Relaxed point defects in MgZn4O5 (I-4m2)

Each is one defect in a periodic cell, named by the atoms that it adds and removes. Nearby atoms may have rearranged, and its site needn't be the most stable one. Unless it was free, the lattice is the bulk crystal's, which may come from another functional.

O in place of one Zn atom (Mg9O46Zn35, charge -2), loosely relaxed in r2SCAN:
90
Lattice="9.6873 0 0 0 9.6873 0 4.8437 4.8437 11.315" pbc="T T T"
Mg 6.464 3.229 0.028
Mg 0.025 6.462 0.021
Mg 0.005 9.676 0.009
Mg 9.652 3.197 0.067
O 3.197 1.575 1.125
O 3.205 4.84 1.079
O 9.694 4.844 1.129
O 6.502 4.86 1.13
O 3.213 8.071 1.119
O 6.516 8.104 1.141
O 9.705 8.073 1.139
O 6.51 1.588 1.157
O 9.678 1.574 1.163
Zn 4.841 1.596 2.205
Zn 1.64 4.853 2.241
Zn 4.833 4.853 2.173
Zn 4.857 8.079 2.206
Zn 1.627 1.58 2.271
Zn 8.075 1.583 2.311
Zn 8.088 4.866 2.273
Zn 1.641 8.086 2.272
Zn 8.094 8.093 2.284
O 4.832 3.241 3.314
O 4.846 6.449 3.34
O 1.643 3.232 3.364
O 8.092 3.242 3.393
O 1.625 6.454 3.392
O 8.095 6.467 3.411
O 1.624 9.676 3.437
O 4.856 9.68 3.382
O 8.094 9.675 3.46
Zn 3.26 3.217 4.503
Zn 6.422 3.246 4.453
Zn 9.73 3.269 4.488
Zn 3.257 6.461 4.51
Zn 6.441 6.452 4.494
Zn 9.713 6.486 4.536
Zn 3.258 9.684 4.557
Zn 6.451 9.67 4.567
Zn 9.71 9.688 4.587
O 3.246 4.837 5.629
O 6.446 4.832 5.62
O 9.704 4.858 5.641
O 3.25 8.047 5.644
O 6.432 8.022 5.639
O 3.284 11.323 5.638
O 6.431 11.354 5.591
O 9.755 11.359 5.619
O 9.696 8.066 5.683
Zn 8.071 4.85 6.75
Zn 8.121 11.485 6.667
Zn 4.849 4.825 6.789
Zn 11.321 4.871 6.785
Zn 8.093 8.022 6.825
Zn 4.845 8.079 6.821
Zn 4.875 11.239 6.826
Zn 11.338 11.303 6.831
Zn 11.302 8.122 6.855
O 7.618 9.832 7.463
O 11.494 9.718 7.822
O 4.829 6.43 7.926
O 8.036 6.396 7.911
O 11.297 6.459 7.912
O 4.863 12.898 7.918
O 8.09 12.962 7.909
O 11.344 12.956 7.899
O 4.858 9.655 7.984
O 8.451 9.209 8.656
Zn 6.45 6.433 9.07
Zn 9.661 6.545 9.07
Zn 12.891 6.47 9.065
Zn 12.885 9.68 9.096
Zn 6.487 12.879 9.05
Zn 9.726 12.901 9.066
Zn 12.93 12.905 9.066
Zn 6.475 9.62 9.168
O 6.451 4.803 10.206
O 12.93 4.844 10.208
O 9.695 4.865 10.18
O 12.926 8.052 10.245
O 6.458 11.297 10.219
O 12.963 11.317 10.233
O 6.378 7.974 10.282
O 9.714 7.845 10.417
O 9.741 11.544 10.356
Mg 11.29 4.853 11.294
Mg 8.069 8.057 11.275
Mg 8.123 11.287 11.255
Mg 11.326 11.316 11.31
Mg 8.094 14.514 11.282

O in place of one Zn atom (Mg9O46Zn35, charge -4), loosely relaxed in r2SCAN:
90
Lattice="9.6873 0 0 0 9.6873 0 4.8437 4.8437 11.315" pbc="T T T"
Mg 0.031 0.022 0.031
Mg 9.624 3.238 0.031
Mg 9.652 6.514 0.017
Mg 3.074 3.17 0.171
O 6.466 4.845 1.023
O 6.635 1.555 1.145
O 9.658 1.631 1.143
O 3.143 4.898 1.104
O 9.635 4.88 1.098
O 3.21 8.14 1.107
O 6.499 8.087 1.11
O 9.692 8.108 1.158
O 2.955 1.516 1.309
Zn 4.827 1.652 1.979
Zn 4.836 4.91 2.122
Zn 1.549 4.906 2.246
Zn 8.008 4.876 2.23
Zn 4.85 8.139 2.214
Zn 8.094 1.591 2.349
Zn 1.646 8.139 2.285
Zn 8.062 8.11 2.289
Zn 1.456 1.569 2.445
O 4.852 3.267 3.183
O 4.858 6.478 3.305
O 4.841 9.756 3.319
O 1.541 3.304 3.381
O 8.037 3.278 3.37
O 1.596 6.488 3.382
O 8.064 6.463 3.38
O 1.563 9.649 3.53
O 8.08 9.677 3.468
Zn 3.276 3.272 4.339
Zn 6.36 3.266 4.436
Zn 9.623 3.287 4.513
Zn 3.25 6.496 4.494
Zn 6.438 6.543 4.542
Zn 9.67 6.52 4.554
Zn 3.266 9.678 4.59
Zn 6.403 9.691 4.564
Zn 9.642 9.628 4.676
O 3.277 4.826 5.539
O 3.293 11.426 5.483
O 6.428 4.862 5.589
O 9.662 4.87 5.633
O 3.296 8.031 5.627
O 6.442 8.097 5.645
O 6.354 11.387 5.568
O 9.632 11.366 5.604
O 9.727 8.033 5.716
Zn 11.336 4.787 6.69
Zn 7.987 11.394 6.722
Zn 11.298 11.368 6.651
Zn 4.831 4.876 6.768
Zn 8.038 4.923 6.772
Zn 4.879 8.145 6.816
Zn 4.769 11.246 6.799
Zn 11.273 8.093 7.093
Zn 8.537 8.24 7.348
O 11.964 9.847 7.443
O 7.76 9.89 7.776
O 11.501 6.237 7.872
O 4.885 6.466 7.921
O 4.826 12.934 7.895
O 11.293 12.899 7.863
O 8.033 12.983 7.875
O 8.035 6.403 7.972
O 4.902 9.709 8.004
O 10.047 8.324 8.628
Zn 9.663 12.81 9.015
Zn 12.881 12.919 9.016
Zn 6.452 12.955 9.037
Zn 12.965 6.445 9.064
Zn 6.474 6.505 9.075
Zn 6.496 9.735 9.134
Zn 12.877 9.702 9.059
Zn 9.773 6.512 9.162
O 9.73 4.74 10.143
O 12.976 4.811 10.218
O 6.465 4.868 10.22
O 12.905 8.073 10.206
O 12.915 11.337 10.213
O 6.4 8.094 10.27
O 6.409 11.39 10.253
O 9.659 11.425 10.308
O 9.539 7.256 11.041
Mg 11.225 8.041 11.228
Mg 11.316 4.855 11.271
Mg 8.136 4.957 11.281
Mg 11.269 11.327 11.258
Mg 8.062 11.356 11.287

O in place of one Zn atom (Mg9O46Zn35, charge -1, atomic moments summing to 0.9 μB), loosely relaxed in r2SCAN:
90
Lattice="9.6873 0 0 0 9.6873 0 4.8437 4.8437 11.315" pbc="T T T"
Mg 6.477 3.223 0
Mg 9.677 3.208 0.036
Mg 6.478 6.458 0
Mg 9.677 6.471 0.036
Mg 9.685 9.682 0
O 3.209 1.608 1.099
O 6.505 1.592 1.131
O 9.687 1.593 1.129
O 3.226 4.838 1.093
O 6.499 4.84 1.117
O 9.689 4.839 1.119
O 3.208 8.071 1.103
O 6.505 8.088 1.133
O 9.688 8.085 1.131
Zn 1.63 1.595 2.246
Zn 4.846 1.612 2.197
Zn 1.632 4.836 2.234
Zn 4.856 4.844 2.203
Zn 4.846 8.072 2.199
Zn 8.086 1.591 2.28
Zn 8.085 4.843 2.277
Zn 1.629 8.079 2.252
Zn 8.087 8.087 2.283
O 4.862 3.228 3.348
O 1.612 3.224 3.371
O 8.083 3.221 3.403
O 1.613 6.448 3.374
O 4.86 6.455 3.352
O 8.081 6.459 3.408
O 1.616 9.682 3.404
O 4.848 9.685 3.365
O 8.09 9.683 3.438
Zn 3.245 3.227 4.474
Zn 6.448 3.213 4.507
Zn 9.706 3.217 4.519
Zn 9.705 6.448 4.521
Zn 3.245 6.454 4.482
Zn 6.446 6.456 4.512
Zn 3.242 9.68 4.528
Zn 6.442 9.676 4.514
Zn 9.713 9.683 4.554
O 3.247 4.838 5.609
O 6.459 4.834 5.642
O 9.687 4.833 5.647
O 3.247 8.043 5.611
O 3.248 11.325 5.603
O 6.457 8.068 5.667
O 9.691 8.056 5.661
O 6.46 11.289 5.664
O 9.693 11.306 5.666
Zn 4.836 4.841 6.775
Zn 8.076 4.837 6.783
Zn 11.326 4.836 6.754
Zn 8.089 8.001 6.759
Zn 4.812 8.081 6.793
Zn 11.316 8.089 6.819
Zn 4.812 11.292 6.785
Zn 11.322 11.284 6.816
Zn 8.09 11.362 6.762
O 11.466 9.686 7.794
O 8.067 6.443 7.921
O 11.325 6.43 7.883
O 4.839 6.451 7.911
O 4.819 9.688 7.912
O 7.871 9.68 7.899
O 4.843 12.916 7.91
O 8.067 12.919 7.923
O 11.329 12.933 7.888
Zn 9.723 6.468 9.048
Zn 9.725 12.888 9.048
Zn 6.447 6.45 9.056
Zn 12.905 6.467 9.059
O 8.776 9.671 9.065
Zn 12.843 9.686 9.075
Zn 6.45 12.917 9.059
Zn 12.911 12.904 9.06
Zn 6.28 9.685 9.175
O 6.453 4.84 10.2
O 9.699 4.835 10.176
O 12.925 4.841 10.195
O 6.418 8.044 10.219
O 12.943 8.062 10.218
O 6.42 11.322 10.222
O 12.944 11.308 10.218
O 9.724 7.842 10.338
O 9.723 11.517 10.34
Mg 8.092 8.089 11.249
Mg 8.094 4.838 11.283
Mg 11.297 4.839 11.295
Mg 8.093 11.277 11.255

O in place of one Zn atom (Mg9O46Zn35, charge -3, atomic moments summing to 0.9 μB), loosely relaxed in r2SCAN:
90
Lattice="9.6873 0 0 0 9.6873 0 4.8437 4.8437 11.315" pbc="T T T"
Mg 0.035 0.02 0.016
Mg 9.608 3.242 0.024
Mg 9.65 6.505 0.02
Mg 3.08 3.2 0.13
O 6.447 4.838 1.039
O 6.522 1.581 1.132
O 9.651 1.628 1.136
O 3.151 4.891 1.116
O 9.639 4.875 1.107
O 3.216 8.141 1.108
O 6.495 8.087 1.123
O 9.695 8.108 1.148
O 3.069 1.557 1.269
Zn 4.831 1.605 2.153
Zn 4.828 4.889 2.155
Zn 8.007 4.879 2.227
Zn 4.849 8.121 2.223
Zn 8.05 1.603 2.303
Zn 1.557 4.895 2.26
Zn 1.646 8.117 2.272
Zn 8.071 8.106 2.283
Zn 1.506 1.572 2.373
O 4.847 3.263 3.256
O 4.857 6.472 3.324
O 1.558 3.276 3.379
O 8.035 3.272 3.357
O 1.603 6.486 3.396
O 8.068 6.467 3.383
O 4.841 9.713 3.383
O 8.078 9.692 3.442
O 1.576 9.66 3.49
Zn 3.256 3.247 4.398
Zn 6.398 3.29 4.469
Zn 9.625 3.281 4.496
Zn 3.258 6.486 4.5
Zn 6.446 6.541 4.543
Zn 9.668 6.52 4.552
Zn 9.651 9.648 4.634
Zn 3.243 9.66 4.587
Zn 6.443 9.688 4.593
O 3.273 11.38 5.539
O 3.276 4.827 5.564
O 6.445 4.879 5.618
O 9.675 4.869 5.629
O 6.378 11.391 5.581
O 9.631 11.364 5.606
O 3.282 8.024 5.662
O 6.458 8.089 5.655
O 9.742 8.054 5.713
Zn 11.337 4.76 6.693
Zn 11.285 11.36 6.667
Zn 4.84 4.872 6.775
Zn 8.059 4.933 6.778
Zn 4.911 8.136 6.821
Zn 4.807 11.277 6.796
Zn 8.007 11.399 6.752
Zn 11.345 8.033 6.973
Zn 8.535 8.268 7.296
O 11.746 9.799 7.551
O 7.739 9.876 7.786
O 11.457 6.25 7.871
O 4.887 6.467 7.927
O 4.836 12.938 7.909
O 11.306 12.893 7.876
O 8.045 13.001 7.887
O 8.086 6.448 7.963
O 4.835 9.719 7.979
O 10.111 8.404 8.636
Zn 9.672 12.799 9.03
Zn 12.892 12.915 9.033
Zn 12.962 6.443 9.06
Zn 6.496 6.518 9.066
Zn 9.8 6.45 9.073
Zn 6.441 9.745 9.123
Zn 12.847 9.703 9.066
Zn 6.464 12.958 9.052
O 9.742 4.739 10.149
O 12.966 4.823 10.22
O 6.479 4.886 10.215
O 12.878 8.064 10.202
O 12.907 11.329 10.219
O 6.379 8.104 10.256
O 6.405 11.387 10.251
O 9.657 11.413 10.312
O 9.502 7.398 10.734
Mg 11.194 8.057 11.221
Mg 11.314 4.843 11.282
Mg 8.146 4.941 11.272
Mg 8.059 11.347 11.291
Mg 11.262 11.323 11.273

O in place of one Zn atom (Mg9O46Zn35, charge +1, atomic moments summing to 0.9 μB), loosely relaxed in r2SCAN:
90
Lattice="9.6873 0 0 0 9.6873 0 4.8437 4.8437 11.315" pbc="T T T"
Mg 0.015 0.002 -0.001
Mg 6.478 0.006 0.015
Mg 6.453 3.244 0.005
Mg 6.465 6.495 0.019
O 3.259 1.608 1.074
O 6.481 1.619 1.126
O 9.694 1.627 1.1
O 3.237 4.829 1.084
O 6.452 4.869 1.102
O 9.68 4.866 1.1
O 3.273 8.038 1.097
O 9.702 8.089 1.133
O 6.534 8.11 1.179
Zn 1.64 1.601 2.224
Zn 4.837 1.61 2.245
Zn 8.098 1.752 2.197
Zn 1.628 4.844 2.212
Zn 4.836 4.849 2.243
Zn 8.061 4.916 2.229
Zn 1.653 8.038 2.255
Zn 4.863 8.067 2.258
Zn 8.148 8.074 2.295
O 1.826 9.673 3.233
O 1.62 3.219 3.352
O 4.836 3.227 3.371
O 8.031 3.302 3.365
O 1.627 6.423 3.382
O 4.856 6.455 3.392
O 8.085 6.497 3.42
O 4.904 9.687 3.393
O 8.152 9.901 3.584
Zn 9.681 3.29 4.386
Zn 3.225 3.235 4.495
Zn 6.43 3.266 4.519
Zn 3.237 6.449 4.52
Zn 9.719 6.428 4.527
Zn 6.453 6.466 4.539
Zn 3.239 9.656 4.51
O 9.365 9.967 4.495
Zn 6.38 9.695 4.64
O 9.39 11.14 5.336
O 3.231 4.828 5.648
O 9.689 4.757 5.643
O 3.196 11.294 5.623
O 6.458 4.856 5.669
O 3.263 8.064 5.662
O 6.472 8.074 5.688
O 6.389 11.344 5.665
O 9.712 7.841 5.808
Zn 8.078 4.832 6.788
Zn 11.306 4.833 6.775
Zn 4.838 4.859 6.794
Zn 8.096 8.032 6.811
Zn 11.338 8.034 6.79
Zn 4.851 8.065 6.827
Zn 7.936 11.247 6.835
Zn 11.408 11.242 6.844
Zn 4.789 11.32 6.81
O 11.333 6.414 7.938
O 4.854 6.454 7.946
O 4.824 9.701 7.929
O 8.07 9.662 7.933
O 11.292 9.662 7.917
O 4.819 12.928 7.928
O 8.077 12.87 7.89
O 11.267 12.866 7.873
O 8.079 6.411 7.954
Zn 6.449 12.917 9.049
Zn 6.469 6.443 9.079
Zn 9.711 6.43 9.061
Zn 12.933 6.456 9.081
Zn 6.438 9.681 9.069
Zn 9.688 9.677 9.078
Zn 12.912 9.685 9.09
Zn 9.674 12.9 9.057
Zn 12.89 12.932 9.057
O 6.473 4.821 10.212
O 9.718 4.81 10.208
O 12.924 4.835 10.213
O 6.458 8.071 10.2
O 9.702 8.055 10.191
O 12.914 8.074 10.217
O 6.456 11.305 10.194
O 9.707 11.299 10.204
O 12.907 11.32 10.201
Mg 4.851 8.092 11.307
Mg 8.083 8.06 11.29
Mg 4.843 11.326 11.304
Mg 8.079 11.285 11.293
Mg 8.094 14.505 11.313

Mg in place of one O atom (Mg10O44Zn36, charge +2), loosely relaxed in r2SCAN:
90
Lattice="9.6873 0 0 0 9.6873 0 4.8437 4.8437 11.315" pbc="T T T"
Mg 9.686 3.234 0.008
Mg 6.488 6.465 0.031
Mg 9.668 6.465 0.016
O 3.276 4.85 1.046
O 3.262 1.595 1.083
O 6.476 1.607 1.089
O 9.704 1.605 1.1
O 6.504 4.832 1.142
O 9.68 4.84 1.139
O 3.257 8.047 1.079
O 9.68 8.079 1.141
O 6.518 8.083 1.166
Zn 8.085 1.591 2.115
Zn 1.682 4.89 2.15
Zn 1.654 1.574 2.204
Zn 4.851 1.601 2.217
Zn 4.848 4.859 2.213
Zn 1.65 8.023 2.203
Zn 4.851 8.039 2.221
Zn 8.086 4.869 2.281
Zn 8.114 8.121 2.329
O 1.721 3.24 3.276
O 4.844 3.22 3.345
O 1.71 9.642 3.328
O 1.633 6.429 3.383
O 4.864 6.444 3.39
O 8.093 6.468 3.431
O 4.87 9.676 3.356
O 8.132 3.166 3.526
O 8.149 9.806 3.541
Zn 9.941 3.6 4.374
Zn 3.257 3.209 4.519
Zn 6.307 3.391 4.531
Zn 3.248 6.44 4.52
Zn 6.457 6.466 4.534
Zn 9.727 6.521 4.524
Zn 6.364 9.534 4.524
Zn 3.286 9.654 4.518
Zn 10.069 9.641 4.702
Mg 8.29 11.338 4.753
O 3.243 4.819 5.644
O 3.198 11.281 5.625
O 6.463 4.877 5.707
O 9.708 4.909 5.701
O 6.481 8.047 5.712
O 3.264 8.053 5.657
O 9.738 8.051 5.721
O 6.568 11.313 5.663
Zn 11.091 11.261 6.591
Zn 11.356 4.838 6.833
Zn 4.82 4.859 6.83
Zn 8.083 4.866 6.823
Zn 8.106 8.048 6.826
Zn 4.846 8.051 6.84
Zn 4.767 11.296 6.779
Zn 11.38 8.046 6.857
Zn 7.768 11.279 7.302
O 11.276 12.826 7.816
O 4.858 9.703 7.909
O 11.302 9.727 7.867
O 4.844 12.895 7.901
O 4.859 6.45 7.959
O 11.338 6.435 7.953
O 8.095 6.452 7.958
O 8.056 9.6 8.042
O 8.055 12.98 8.009
Zn 12.899 9.719 9.037
Zn 12.872 12.878 9.011
Zn 9.718 6.449 9.08
Zn 12.94 6.448 9.104
Zn 6.478 6.456 9.083
Zn 9.763 9.675 9.087
Zn 9.757 12.913 9.066
Zn 6.376 12.965 9.129
Zn 6.378 9.631 9.151
O 9.724 4.823 10.2
O 12.924 4.796 10.185
O 6.462 4.857 10.239
O 9.729 8.066 10.205
O 12.934 8.096 10.19
O 6.442 11.305 10.202
O 9.736 11.303 10.198
O 12.918 11.307 10.202
O 6.459 8.045 10.251
Mg 8.109 8.052 11.294
Mg 11.329 8.083 11.307
Mg 8.099 11.303 11.257
Mg 4.841 14.512 11.309
Mg 8.105 14.513 11.296
Mg 11.323 14.502 11.308

Mg in place of one O atom (Mg10O44Zn36, charge +4), relaxed in r2SCAN:
90
Lattice="9.6873 0 0 0 9.6873 0 4.8437 4.8437 11.315" pbc="T T T"
Mg 0.014 3.232 0.027
Mg 0.011 6.457 0.013
Mg 0.011 9.683 0.028
O 3.261 1.609 1.084
O 6.452 1.61 1.091
O 9.713 1.614 1.132
O 6.488 4.839 1.125
O 3.273 4.861 1.053
O 3.272 8.048 1.056
O 6.484 8.073 1.126
O 9.694 4.843 1.167
O 9.694 8.071 1.167
Zn 8.064 1.613 2.063
Zn 1.672 1.612 2.185
Zn 4.84 1.611 2.217
Zn 1.706 4.915 2.16
Zn 4.847 4.873 2.214
Zn 8.058 4.891 2.23
Zn 1.705 7.991 2.162
Zn 4.845 8.041 2.218
Zn 8.058 8.009 2.222
O 1.702 3.234 3.318
O 4.842 3.229 3.342
O 1.699 9.674 3.316
O 4.842 9.683 3.345
O 1.598 6.452 3.42
O 4.851 6.456 3.389
O 8.089 6.456 3.441
O 8.137 3.129 3.533
O 8.138 9.791 3.536
Zn 9.869 3.794 4.199
Zn 9.864 9.112 4.194
Zn 3.27 3.262 4.516
Zn 6.295 3.41 4.527
Zn 3.251 6.458 4.531
Zn 6.431 6.462 4.537
Zn 6.299 9.51 4.527
Zn 3.266 9.655 4.514
Zn 9.692 6.453 4.582
Mg 8.253 11.305 4.711
O 3.27 11.302 5.607
O 3.237 4.841 5.653
O 9.692 4.839 5.727
O 6.458 4.878 5.706
O 6.459 8.042 5.708
O 3.238 8.076 5.653
O 9.696 8.067 5.726
O 6.598 11.302 5.65
Zn 4.817 4.877 6.834
Zn 8.05 4.887 6.845
Zn 11.363 4.871 6.836
Zn 4.819 8.042 6.836
Zn 8.054 8.032 6.845
Zn 11.366 8.046 6.839
Zn 4.85 11.304 6.789
Zn 11.687 11.299 7.031
Zn 7.615 11.296 7.386
O 11.323 6.456 7.949
O 4.866 9.706 7.898
O 11.331 9.681 7.92
O 4.863 12.901 7.897
O 11.329 12.92 7.913
O 4.847 6.458 7.964
O 8.081 6.458 7.969
O 8.072 9.619 7.992
O 8.066 12.98 7.986
Zn 6.461 6.458 9.093
Zn 9.709 6.456 9.081
Zn 12.927 6.454 9.103
Zn 9.739 9.667 9.092
Zn 12.968 9.665 9.11
Zn 9.736 12.933 9.08
Zn 12.963 12.937 9.106
Zn 6.385 12.993 9.149
Zn 6.388 9.613 9.152
O 9.712 4.837 10.193
O 12.94 4.836 10.23
O 9.715 8.072 10.197
O 12.942 8.074 10.229
O 6.455 11.304 10.175
O 9.731 11.303 10.162
O 12.941 11.302 10.201
O 6.458 4.867 10.252
O 6.46 8.049 10.252
Mg 8.109 11.3 11.238
Mg 8.107 4.844 11.295
Mg 8.108 8.062 11.295
Mg 11.309 8.08 11.301
Mg 11.319 11.3 11.302
Mg 11.305 14.516 11.298

Mg in place of one O atom (Mg10O44Zn36, charge +3, atomic moments summing to 0.5 μB), relaxed in r2SCAN:
90
Lattice="9.6873 0 0 0 9.6873 0 4.8437 4.8437 11.315" pbc="T T T"
Mg 9.693 3.234 0.019
Mg 6.48 6.462 0.008
Mg 9.681 6.461 0.018
Mg 0.009 9.68 0.018
O 3.261 1.607 1.083
O 6.462 1.61 1.09
O 9.709 1.614 1.12
O 6.488 4.837 1.128
O 3.268 4.858 1.054
O 3.267 8.049 1.062
O 6.496 8.078 1.141
O 9.679 4.842 1.153
O 9.684 8.076 1.154
Zn 8.072 1.618 2.09
Zn 1.664 1.612 2.194
Zn 4.845 1.607 2.218
Zn 1.683 4.906 2.156
Zn 4.846 4.866 2.216
Zn 1.681 8.004 2.168
Zn 4.847 8.042 2.22
Zn 8.061 4.877 2.253
Zn 8.077 8.062 2.268
O 1.715 3.248 3.302
O 4.849 3.226 3.344
O 1.716 9.663 3.304
O 1.607 6.449 3.402
O 4.851 6.452 3.389
O 8.084 6.462 3.434
O 4.86 9.68 3.352
O 8.131 3.146 3.516
O 8.144 9.784 3.523
Zn 9.901 3.674 4.31
Zn 9.917 9.279 4.352
Zn 3.271 3.253 4.514
Zn 6.315 3.383 4.531
Zn 3.242 6.453 4.523
Zn 6.438 6.462 4.536
Zn 6.338 9.531 4.53
Zn 3.276 9.656 4.511
Zn 9.699 6.468 4.55
Mg 8.32 11.314 4.741
O 3.25 11.298 5.606
O 6.594 11.301 5.639
O 3.237 4.838 5.651
O 6.459 4.873 5.702
O 9.698 4.879 5.725
O 6.466 8.044 5.709
O 9.705 8.039 5.736
O 3.243 8.07 5.653
Zn 4.821 4.868 6.828
Zn 8.06 4.873 6.837
Zn 11.358 4.859 6.835
Zn 4.828 8.046 6.835
Zn 8.066 8.043 6.847
Zn 11.368 8.042 6.846
Zn 4.834 11.301 6.777
Zn 11.465 11.291 6.863
Zn 7.724 11.296 7.315
O 4.858 9.706 7.899
O 11.316 9.693 7.904
O 4.853 12.897 7.894
O 11.317 12.896 7.895
O 11.33 6.448 7.955
O 4.851 6.454 7.959
O 8.083 6.454 7.967
O 8.058 9.615 8.021
O 8.057 12.984 8.008
Zn 6.465 6.456 9.091
Zn 9.709 6.454 9.081
Zn 12.934 6.451 9.104
Zn 9.741 9.671 9.094
Zn 12.939 9.686 9.081
Zn 9.739 12.928 9.08
Zn 12.938 12.917 9.078
Zn 6.379 12.972 9.137
Zn 6.381 9.63 9.15
O 9.717 4.836 10.2
O 12.938 4.825 10.218
O 6.458 4.858 10.245
O 6.456 8.05 10.249
O 9.716 8.069 10.202
O 12.937 8.083 10.214
O 6.445 11.304 10.194
O 9.732 11.303 10.18
O 12.93 11.302 10.203
Mg 8.103 11.3 11.247
Mg 8.104 4.839 11.295
Mg 8.103 8.062 11.295
Mg 11.314 8.082 11.302
Mg 11.313 14.512 11.304

Zn in place of one O atom (Mg9O44Zn37, charge +2), relaxed in r2SCAN:
90
Lattice="9.6873 0 0 0 9.6873 0 4.8437 4.8437 11.315" pbc="T T T"
Mg 6.465 6.461 0.008
Mg 9.66 6.462 0.004
O 3.237 1.614 1.088
O 6.451 1.614 1.079
O 9.69 1.617 1.099
O 6.481 4.839 1.124
O 9.668 4.843 1.126
O 3.247 4.855 1.066
O 3.247 8.059 1.069
O 6.477 8.082 1.125
O 9.67 8.078 1.129
Zn 8.062 1.611 2.123
Zn 1.631 1.617 2.21
Zn 4.839 1.614 2.217
Zn 1.645 4.882 2.179
Zn 4.84 4.864 2.217
Zn 1.647 8.027 2.182
Zn 4.838 8.056 2.222
Zn 8.071 4.849 2.265
Zn 8.068 8.07 2.26
O 4.842 3.232 3.347
O 1.68 3.251 3.324
O 1.681 9.664 3.319
O 1.603 6.454 3.377
O 4.842 6.458 3.382
O 8.063 6.461 3.405
O 4.841 9.686 3.351
O 8.097 3.153 3.465
O 8.094 9.758 3.47
Zn 3.263 3.252 4.506
Zn 6.357 3.35 4.511
Zn 9.891 3.456 4.478
Zn 9.684 6.449 4.504
Zn 3.224 6.453 4.504
Zn 6.437 6.46 4.524
Zn 9.89 9.438 4.465
Zn 6.353 9.57 4.518
Zn 3.259 9.664 4.506
Zn 8.458 11.293 4.839
O 3.223 4.844 5.645
O 3.221 8.067 5.642
O 3.215 11.301 5.615
O 6.543 11.305 5.609
O 6.451 4.867 5.684
O 9.693 4.885 5.7
O 9.691 8.02 5.699
O 6.451 8.052 5.689
Zn 4.818 4.861 6.807
Zn 8.06 4.867 6.814
Zn 11.334 4.869 6.821
Zn 11.334 8.041 6.823
Zn 4.815 8.052 6.811
Zn 8.061 8.056 6.82
Zn 4.829 11.3 6.769
Zn 11.325 11.296 6.767
Zn 7.923 11.311 7.171
O 4.839 6.455 7.94
O 8.073 6.459 7.949
O 4.831 9.701 7.893
O 11.275 9.708 7.871
O 4.832 12.9 7.891
O 11.276 12.887 7.867
O 11.312 6.454 7.952
O 8.045 9.633 8
O 8.041 12.984 8.003
Zn 12.897 9.702 9.045
Zn 12.898 12.904 9.04
Zn 6.455 6.462 9.075
Zn 9.69 6.459 9.075
Zn 12.924 6.456 9.089
Zn 6.383 9.662 9.114
Zn 9.717 9.676 9.085
Zn 9.716 12.929 9.078
Zn 6.38 12.957 9.116
O 9.693 4.841 10.199
O 12.911 4.819 10.19
O 6.439 4.861 10.228
O 6.44 8.066 10.222
O 9.694 8.075 10.202
O 12.911 8.094 10.189
O 6.429 11.308 10.199
O 9.708 11.304 10.187
O 12.904 11.305 10.189
Mg 8.075 4.845 11.296
Mg 8.074 8.069 11.295
Mg 11.3 8.086 11.3
Mg 14.516 8.083 11.311
Mg 8.077 11.302 11.263
Mg 11.298 14.519 11.297
Mg 14.515 14.525 11.313

Zn in place of one O atom (Mg9O44Zn37, charge +4), loosely relaxed in r2SCAN:
90
Lattice="9.6873 0 0 0 9.6873 0 4.8437 4.8437 11.315" pbc="T T T"
Mg 0.009 3.237 0.005
Mg 0.007 9.676 0.005
O 3.241 1.61 1.079
O 6.429 1.612 1.081
O 9.713 1.613 1.105
O 6.473 4.843 1.117
O 9.686 4.845 1.143
O 3.253 4.857 1.057
O 3.253 8.054 1.063
O 6.473 8.071 1.12
O 9.685 8.07 1.145
Zn 8.061 1.615 2.011
Zn 1.656 1.617 2.186
Zn 4.822 1.615 2.214
Zn 1.68 4.907 2.166
Zn 4.832 4.877 2.209
Zn 8.059 4.924 2.195
Zn 1.679 8.006 2.17
Zn 4.834 8.04 2.214
Zn 8.06 7.991 2.199
O 1.664 3.234 3.323
O 4.817 3.233 3.338
O 1.665 9.683 3.321
O 4.818 9.685 3.341
O 1.594 6.455 3.405
O 4.848 6.457 3.389
O 8.086 6.457 3.434
O 8.105 3.153 3.482
O 8.106 9.764 3.487
Zn 9.832 3.723 4.255
Zn 9.833 9.197 4.255
Zn 3.238 3.265 4.509
Zn 6.269 3.426 4.517
Zn 3.236 6.457 4.519
Zn 6.432 6.46 4.531
Zn 6.269 9.495 4.523
Zn 3.237 9.659 4.508
Zn 9.699 6.459 4.566
Zn 8.203 11.305 4.647
O 3.222 4.842 5.647
O 3.223 8.076 5.643
O 3.252 11.305 5.604
O 6.556 11.304 5.634
O 6.45 4.878 5.705
O 9.681 4.854 5.722
O 6.45 8.04 5.707
O 9.685 8.064 5.721
Zn 4.802 4.88 6.827
Zn 8.044 4.89 6.841
Zn 11.347 4.873 6.831
Zn 4.801 8.04 6.828
Zn 8.048 8.031 6.841
Zn 11.351 8.042 6.834
Zn 4.811 11.306 6.812
Zn 11.647 11.3 7.01
Zn 7.707 11.3 7.28
O 11.314 6.456 7.949
O 4.847 9.701 7.893
O 11.314 9.683 7.91
O 4.845 12.907 7.895
O 11.31 12.918 7.905
O 4.835 6.459 7.958
O 8.075 6.46 7.967
O 8.064 9.631 7.971
O 8.059 12.973 7.967
Zn 6.452 6.458 9.086
Zn 9.701 6.458 9.083
Zn 12.918 6.454 9.101
Zn 6.389 9.633 9.127
Zn 9.721 9.673 9.083
Zn 12.946 9.665 9.101
Zn 9.717 12.932 9.074
Zn 12.941 12.939 9.097
Zn 6.388 12.972 9.126
O 9.693 4.835 10.189
O 12.923 4.836 10.227
O 6.451 4.856 10.228
O 6.452 8.06 10.227
O 9.695 8.078 10.191
O 12.925 8.076 10.226
O 6.45 11.303 10.171
O 9.709 11.305 10.16
O 12.925 11.303 10.191
Mg 8.091 11.301 11.247
Mg 8.087 4.842 11.29
Mg 8.087 8.065 11.29
Mg 11.288 8.085 11.292
Mg 4.847 11.302 11.307
Mg 11.301 11.301 11.29
Mg 11.286 14.514 11.291
